Relaxed point defects in Pd4As3Se5 (R3)

Each is one defect in a periodic cell, named by the atoms that it adds and removes. Nearby atoms may have rearranged, and its site needn't be the most stable one. Unless it was free, the lattice is the bulk crystal's, which may come from another functional.

One As vacancy (As11Pd16Se20), relaxed in r2SCAN:
47
Lattice="0 0 -10.6056 -8.7531 5.0536 -3.5352 0 10.1072 3.5352" pbc="T T T"
Se -7.589 6.845 -12.746
As -5.575 5.762 -11.904
Se -4.292 2.545 -11.098
Se -8.751 10.099 -11.101
Pd -8.713 15.082 -10.573
Pd -6.504 3.843 -10.486
Pd -6.505 11.265 -10.522
Pd -2.224 3.822 -10.45
Se -6.58 7.716 -9.161
Se -3.124 9.463 -9.184
Se -3.458 5.735 -9.119
Se -7.704 13.118 -9.113
As -2.207 2.437 -8.391
As -1.16 8.299 -8.356
As -5.388 4.511 -8.334
As -6.587 9.984 -8.332
Pd -0.082 2.526 -6.988
Pd -2.147 6.403 -6.968
Pd -8.752 10.047 -7.048
Pd -4.428 10.116 -6.999
Pd -6.583 6.284 -6.943
Se -4.413 7.588 -6.441
Se -8.749 15.154 -6.412
Se -2.14 10.268 -5.699
Se -3.162 4.356 -5.645
Se -7.974 8.029 -5.565
Se -7.557 11.921 -5.628
As -5.584 10.774 -4.851
As -1.192 3.189 -4.819
As -6.611 4.933 -4.802
As -0.957 6.947 -4.806
Se -0.043 0.04 -3.987
Se -4.399 7.571 -4.044
Pd -2.187 1.295 -3.551
Pd -4.394 12.632 -3.583
Pd -4.454 5.057 -3.457
Pd -2.155 8.758 -3.499
Pd -6.578 8.86 -3.513
Se -4.319 2.511 -2.913
Se -3.443 10.634 -2.215
Se -2.2 5.151 -2.064
Se -6.556 12.763 -2.111
As -5.396 9.493 -1.362
As -2.221 7.467 -1.313
Pd -4.405 7.617 -0.023
Pd -0.094 7.57 0.085
Se -0.044 5.018 0.624

One Se vacancy (As12Pd16Se19), relaxed in r2SCAN:
47
Lattice="0 0 -10.6056 -8.7531 5.0536 -3.5352 0 10.1072 3.5352" pbc="T T T"
Se -7.554 6.857 -12.686
As -5.568 5.756 -11.884
Se -4.428 2.563 -11.092
Pd -2.163 3.685 -10.539
Pd -6.585 3.883 -10.486
Pd -6.576 11.306 -10.532
Se -3.419 5.598 -9.17
Se -7.791 13.221 -9.151
Se -6.548 7.695 -9.148
As -6.577 9.995 -8.365
As -2.201 2.407 -8.349
As -5.422 4.487 -8.328
Se -0.005 4.991 -7.557
Pd -8.746 10.097 -7.074
Pd -0.07 2.463 -6.951
Pd -6.471 6.282 -6.991
Pd -2.11 6.392 -7.004
Pd -4.427 10.149 -6.996
Se -4.272 7.65 -6.419
Se 0 0 -6.17
Se -7.753 8.099 -5.668
Se -3.139 4.347 -5.634
Se -2.162 10.244 -5.616
Se -7.568 11.93 -5.613
As -6.616 4.963 -4.904
As -1.174 3.168 -4.793
As -0.984 6.998 -4.814
As -5.562 10.806 -4.83
Se -4.319 7.607 -4.022
Pd -2.205 1.362 -3.456
Pd -4.481 5.084 -3.469
Pd -6.504 8.867 -3.461
Pd -4.389 12.632 -3.539
Pd -2.098 8.815 -3.416
Se -8.745 9.982 -2.884
Se -2.196 5.215 -2.099
Se -3.39 10.696 -2.078
Se -6.615 12.772 -2.133
As -0.99 1.896 -1.368
As -2.157 7.506 -1.257
As -5.367 9.521 -1.294
Pd 0 0 -0.027
Pd -4.372 7.592 -0.004
Pd -0.078 7.517 0.079
Se -4.489 12.69 0.651
Se -3.138 9.45 1.402
As -1.147 8.302 2.167
